Relaxed structures: ScZrBi

In ScZrBi, one Zr atom in 10 was replaced by Nb, Hf or Ta. All runs used one cell of 30 atoms, in which the atoms and the lattice relaxed.

ScZrBi (I4/mmm), relaxed in r2SCAN+rVV10:
{"group": "I4/mmm", "cell": {"a": 4.214, "c": 16.166}, "sites": [["Bi", "4e", 0, 0, 0.3569], ["Sc", "4e", 0, 0, 0.1717], ["Zr", "4c", 0, 0.5, 0]]}

ScZrBi (I4/mmm), relaxed in HSE06:
{"group": "I4/mmm", "cell": {"a": 4.225, "c": 16.157}, "sites": [["Bi", "4e", 0, 0, 0.3577], ["Sc", "4e", 0, 0, 0.1717], ["Zr", "4c", 0, 0.5, 0]]}

ScZrBi (I4/mmm), relaxed in HSEsol:
{"group": "I4/mmm", "cell": {"a": 4.18, "c": 16.056}, "sites": [["Bi", "4e", 0, 0, 0.3578], ["Sc", "4e", 0, 0, 0.1725], ["Zr", "4c", 0, 0.5, 0]]}

Nb substituting for Zr in ScZrBi (I4/mmm), 1 in 10, relaxed in r2SCAN:
{"group": "C2/m", "cell": {"a": 13.34, "b": 16.149, "c": 9.438, "beta": 134.78}, "sites": [["Bi", "4g", 0, 0.1426, 0], ["Bi", "8j", 0.0986, 0.3575, 0.3995], ["Bi", "8j", 0.2001, 0.1429, 0.8012], ["Nb", "2d", 0, 0.5, 0.5], ["Sc", "4g", 0, 0.3292, 0], ["Sc", "8j", 0.1019, 0.1714, 0.402], ["Sc", "8j", 0.1989, 0.3295, 0.7976], ["Zr", "2c", 0, 0, 0.5], ["Zr", "4i", 0.0918, 0, 0.8886], ["Zr", "4i", 0.1016, 0.5, 0.8915], ["Zr", "4i", 0.1975, 0.5, 0.2967], ["Zr", "4i", 0.2096, 0, 0.301]]}

Nb substituting for Zr in ScZrBi (I4/mmm), 1 in 10, relaxed in PBEsol:
{"group": "C2/m", "cell": {"a": 13.128, "b": 16.006, "c": 9.295, "beta": 134.54}, "sites": [["Bi", "4g", 0, 0.1424, 0], ["Bi", "8j", 0.0983, 0.3578, 0.3995], ["Bi", "8j", 0.1998, 0.1428, 0.8007], ["Nb", "2d", 0, 0.5, 0.5], ["Sc", "4g", 0, 0.3283, 0], ["Sc", "8j", 0.1019, 0.1723, 0.4016], ["Sc", "8j", 0.1996, 0.3285, 0.7986], ["Zr", "2c", 0, 0, 0.5], ["Zr", "4i", 0.0919, 0, 0.8888], ["Zr", "4i", 0.1022, 0.5, 0.8923], ["Zr", "4i", 0.1973, 0.5, 0.2964], ["Zr", "4i", 0.2092, 0, 0.3008]]}

Nb substituting for Zr in ScZrBi (I4/mmm), 1 in 10, relaxed in r2SCAN+rVV10:
{"group": "C2/m", "cell": {"a": 13.264, "b": 16.105, "c": 9.388, "beta": 134.72}, "sites": [["Bi", "4g", 0, 0.1426, 0], ["Bi", "8j", 0.0986, 0.3574, 0.3996], ["Bi", "8j", 0.2, 0.1431, 0.8012], ["Nb", "2d", 0, 0.5, 0.5], ["Sc", "4g", 0, 0.3287, 0], ["Sc", "8j", 0.1018, 0.1719, 0.4019], ["Sc", "8j", 0.199, 0.329, 0.7977], ["Zr", "2c", 0, 0, 0.5], ["Zr", "4i", 0.092, 0, 0.8887], ["Zr", "4i", 0.1016, 0.5, 0.8918], ["Zr", "4i", 0.1977, 0.5, 0.2968], ["Zr", "4i", 0.2095, 0, 0.3011]]}

Nb substituting for Zr in ScZrBi (I4/mmm), 1 in 10, relaxed in HSE06:
{"group": "C2/m", "cell": {"a": 13.285, "b": 16.106, "c": 9.401, "beta": 134.62}, "sites": [["Bi", "4g", 0, 0.1418, 0], ["Bi", "8j", 0.0987, 0.3586, 0.4001], ["Bi", "8j", 0.2, 0.142, 0.8009], ["Nb", "2d", 0, 0.5, 0.5], ["Sc", "4g", 0, 0.3288, 0], ["Sc", "8j", 0.1019, 0.1722, 0.402], ["Sc", "8j", 0.199, 0.3288, 0.7982], ["Zr", "2c", 0, 0, 0.5], ["Zr", "4i", 0.091, 0, 0.8865], ["Zr", "4i", 0.102, 0.5, 0.8921], ["Zr", "4i", 0.1977, 0.5, 0.2985], ["Zr", "4i", 0.2098, 0, 0.2989]]}

Nb substituting for Zr in ScZrBi (I4/mmm), 1 in 10, relaxed in HSEsol:
{"group": "C2/m", "cell": {"a": 13.151, "b": 15.992, "c": 9.308, "beta": 134.66}, "sites": [["Bi", "4h", 0, 0.3584, 0.5], ["Bi", "8j", 0.0988, 0.1414, 0.9002], ["Bi", "8j", 0.2002, 0.3579, 0.301], ["Nb", "2a", 0, 0, 0], ["Sc", "4h", 0, 0.1719, 0.5], ["Sc", "8j", 0.1016, 0.3272, 0.9016], ["Sc", "8j", 0.1989, 0.1717, 0.2983], ["Zr", "2b", 0, 0.5, 0], ["Zr", "4i", 0.0917, 0.5, 0.387], ["Zr", "4i", 0.1013, 0, 0.3921], ["Zr", "4i", 0.1985, 0, 0.7991], ["Zr", "4i", 0.2094, 0.5, 0.7988]]}

Hf substituting for Zr in ScZrBi (I4/mmm), 1 in 10, relaxed in r2SCAN:
{"group": "C2/m", "cell": {"a": 13.391, "b": 16.199, "c": 9.468, "beta": 134.99}, "sites": [["Bi", "4g", 0, 0.1431, 0], ["Bi", "8j", 0.0995, 0.3571, 0.3997], ["Bi", "8j", 0.1998, 0.1431, 0.8], ["Hf", "2d", 0, 0.5, 0.5], ["Sc", "4g", 0, 0.3289, 0], ["Sc", "8j", 0.1008, 0.1712, 0.4007], ["Sc", "8j", 0.2002, 0.3289, 0.7999], ["Zr", "2c", 0, 0, 0.5], ["Zr", "4i", 0.098, 0, 0.8976], ["Zr", "4i", 0.1008, 0.5, 0.8984], ["Zr", "4i", 0.1989, 0.5, 0.2977], ["Zr", "4i", 0.2013, 0, 0.3003]]}

Hf substituting for Zr in ScZrBi (I4/mmm), 1 in 10, relaxed in PBEsol:
{"group": "C2/m", "cell": {"a": 13.203, "b": 16.062, "c": 9.337, "beta": 134.99}, "sites": [["Bi", "4h", 0, 0.3572, 0.5], ["Bi", "8j", 0.1002, 0.1428, 0.9003], ["Bi", "8j", 0.1999, 0.3574, 0.2997], ["Hf", "2b", 0, 0.5, 0], ["Sc", "4h", 0, 0.1723, 0.5], ["Sc", "8j", 0.0998, 0.3278, 0.8998], ["Sc", "8j", 0.2, 0.1723, 0.3005], ["Zr", "2a", 0, 0, 0], ["Zr", "4i", 0.0989, 0, 0.3994], ["Zr", "4i", 0.0996, 0.5, 0.399], ["Zr", "4i", 0.2, 0.5, 0.799], ["Zr", "4i", 0.2014, 0, 0.8019]]}

Hf substituting for Zr in ScZrBi (I4/mmm), 1 in 10, relaxed in r2SCAN+rVV10:
{"group": "C2/m", "cell": {"a": 13.319, "b": 16.156, "c": 9.418, "beta": 134.96}, "sites": [["Bi", "4h", 0, 0.3569, 0.5], ["Bi", "8j", 0.0995, 0.1429, 0.8998], ["Bi", "8j", 0.1998, 0.3569, 0.2999], ["Hf", "2a", 0, 0, 0], ["Sc", "4h", 0, 0.1716, 0.5], ["Sc", "8j", 0.1007, 0.3283, 0.9007], ["Sc", "8j", 0.2001, 0.1716, 0.2999], ["Zr", "2b", 0, 0.5, 0], ["Zr", "4i", 0.0983, 0.5, 0.3981], ["Zr", "4i", 0.1008, 0, 0.3987], ["Zr", "4i", 0.199, 0, 0.7979], ["Zr", "4i", 0.201, 0.5, 0.8002]]}

Hf substituting for Zr in ScZrBi (I4/mmm), 1 in 10, relaxed in HSE06:
{"group": "C2/m", "cell": {"a": 13.357, "b": 16.16, "c": 9.445, "beta": 134.98}, "sites": [["Bi", "4g", 0, 0.1421, 0], ["Bi", "8j", 0.0996, 0.3578, 0.3996], ["Bi", "8j", 0.1998, 0.1422, 0.7999], ["Hf", "2d", 0, 0.5, 0.5], ["Sc", "4g", 0, 0.3282, 0], ["Sc", "8j", 0.1007, 0.1717, 0.4006], ["Sc", "8j", 0.2003, 0.3282, 0.8001], ["Zr", "2c", 0, 0, 0.5], ["Zr", "4i", 0.0977, 0, 0.8972], ["Zr", "4i", 0.1009, 0.5, 0.8984], ["Zr", "4i", 0.1985, 0.5, 0.2972], ["Zr", "4i", 0.2012, 0, 0.3004]]}

Hf substituting for Zr in ScZrBi (I4/mmm), 1 in 10, relaxed in HSEsol:
{"group": "C2/m", "cell": {"a": 13.214, "b": 16.049, "c": 9.345, "beta": 134.99}, "sites": [["Bi", "4g", 0, 0.1421, 0], ["Bi", "8j", 0.0997, 0.3579, 0.7997], ["Bi", "8j", 0.1998, 0.1421, 0.5998], ["Hf", "2d", 0, 0.5, 0.5], ["Sc", "4g", 0, 0.3276, 0], ["Sc", "8j", 0.1005, 0.1724, 0.8005], ["Sc", "8j", 0.2002, 0.3276, 0.6003], ["Zr", "2c", 0, 0, 0.5], ["Zr", "4i", 0.0984, 0, 0.2988], ["Zr", "4i", 0.1006, 0.5, 0.3027], ["Zr", "4i", 0.1988, 0.5, 0.1001], ["Zr", "4i", 0.2008, 0, 0.1013]]}

Ta substituting for Zr in ScZrBi (I4/mmm), 1 in 10, relaxed in r2SCAN:
{"group": "C2/m", "cell": {"a": 13.341, "b": 16.14, "c": 9.438, "beta": 134.75}, "sites": [["Bi", "4h", 0, 0.3573, 0.5], ["Bi", "8j", 0.0985, 0.1425, 0.8993], ["Bi", "8j", 0.1999, 0.357, 0.3012], ["Sc", "4h", 0, 0.1707, 0.5], ["Sc", "8j", 0.1023, 0.3287, 0.9024], ["Sc", "8j", 0.1988, 0.1703, 0.2972], ["Ta", "2a", 0, 0, 0], ["Zr", "2b", 0, 0.5, 0], ["Zr", "4i", 0.0902, 0.5, 0.3866], ["Zr", "4i", 0.1021, 0, 0.3907], ["Zr", "4i", 0.1968, 0, 0.795], ["Zr", "4i", 0.21, 0.5, 0.8012]]}

Ta substituting for Zr in ScZrBi (I4/mmm), 1 in 10, relaxed in PBEsol:
{"group": "C2/m", "cell": {"a": 13.146, "b": 15.998, "c": 9.304, "beta": 134.64}, "sites": [["Bi", "4g", 0, 0.1424, 0], ["Bi", "8j", 0.0985, 0.3579, 0.3992], ["Bi", "8j", 0.1998, 0.1429, 0.8009], ["Sc", "4g", 0, 0.3284, 0], ["Sc", "8j", 0.102, 0.1723, 0.4019], ["Sc", "8j", 0.1992, 0.3289, 0.7977], ["Ta", "2d", 0, 0.5, 0.5], ["Zr", "2c", 0, 0, 0.5], ["Zr", "4i", 0.0912, 0, 0.8879], ["Zr", "4i", 0.1022, 0.5, 0.892], ["Zr", "4i", 0.1975, 0.5, 0.2952], ["Zr", "4i", 0.2089, 0, 0.301]]}

Ta substituting for Zr in ScZrBi (I4/mmm), 1 in 10, relaxed in r2SCAN+rVV10:
{"group": "C2/m", "cell": {"a": 13.27, "b": 16.095, "c": 9.39, "beta": 134.71}, "sites": [["Bi", "4g", 0, 0.1427, 0], ["Bi", "8j", 0.0986, 0.3575, 0.3993], ["Bi", "8j", 0.1999, 0.1432, 0.8012], ["Sc", "4g", 0, 0.3289, 0], ["Sc", "8j", 0.1022, 0.1718, 0.4024], ["Sc", "8j", 0.1988, 0.3294, 0.7973], ["Ta", "2d", 0, 0.5, 0.5], ["Zr", "2c", 0, 0, 0.5], ["Zr", "4i", 0.0905, 0, 0.8868], ["Zr", "4i", 0.1021, 0.5, 0.8911], ["Zr", "4i", 0.1972, 0.5, 0.2953], ["Zr", "4i", 0.2097, 0, 0.3011]]}

Ta substituting for Zr in ScZrBi (I4/mmm), 1 in 10, relaxed in HSE06:
{"group": "C2/m", "cell": {"a": 13.298, "b": 16.097, "c": 9.406, "beta": 134.65}, "sites": [["Bi", "4g", 0, 0.1419, 0], ["Bi", "8j", 0.0985, 0.3585, 0.3997], ["Bi", "8j", 0.1998, 0.1421, 0.8008], ["Sc", "4g", 0, 0.329, 0], ["Sc", "8j", 0.1026, 0.172, 0.4026], ["Sc", "8j", 0.1991, 0.329, 0.798], ["Ta", "2d", 0, 0.5, 0.5], ["Zr", "2c", 0, 0, 0.5], ["Zr", "4i", 0.0887, 0, 0.8836], ["Zr", "4i", 0.1029, 0.5, 0.8916], ["Zr", "4i", 0.1965, 0.5, 0.2961], ["Zr", "4i", 0.2103, 0, 0.2992]]}

Ta substituting for Zr in ScZrBi (I4/mmm), 1 in 10, relaxed in HSEsol:
{"group": "C2/m", "cell": {"a": 13.156, "b": 15.983, "c": 9.309, "beta": 134.64}, "sites": [["Bi", "4h", 0, 0.3583, 0.5], ["Bi", "8j", 0.0988, 0.1414, 0.8999], ["Bi", "8j", 0.1999, 0.3578, 0.3008], ["Sc", "4h", 0, 0.1717, 0.5], ["Sc", "8j", 0.1021, 0.3274, 0.9021], ["Sc", "8j", 0.199, 0.1714, 0.298], ["Ta", "2a", 0, 0, 0], ["Zr", "2b", 0, 0.5, 0], ["Zr", "4i", 0.0898, 0.5, 0.3846], ["Zr", "4i", 0.1021, 0, 0.3917], ["Zr", "4i", 0.1974, 0, 0.7969], ["Zr", "4i", 0.2095, 0.5, 0.7988]]}
